Relaxed structures from a DFT study of gaseous LaO(OH); name: hydroxooxolanthanum

They can include metastable forms and fragments. An ion may have rearranged or come apart. Learned potentials proposed many of the starting structures.

The neutral form of LaO(OH) (1 H, 1 La and 2 O atoms, singlet), relaxed in ωB97X-D3(BJ):
4
pbc="F F F"
La -0.848 0.823 0.418
O 0.147 0.784 2.07
O -0.003 -0.495 -1.15
H 0.704 -1.111 -1.338

The cation of LaO(OH) (1 H, 1 La and 2 O atoms, charge +1, doublet), relaxed in ωB97X-D3(BJ):
4
pbc="F F F"
La -0.871 0.752 0.465
O 0.4 0.589 2.205
O 0.007 -0.396 -1.014
H 0.464 -0.944 -1.656

The anion of LaO(OH) (1 H, 1 La and 2 O atoms, charge -1, doublet), relaxed in ωB97X-D3(BJ):
4
pbc="F F F"
La -0.814 0.865 0.533
O 0.549 0.822 1.949
O -0.234 -0.547 -1.158
H 0.499 -1.14 -1.324
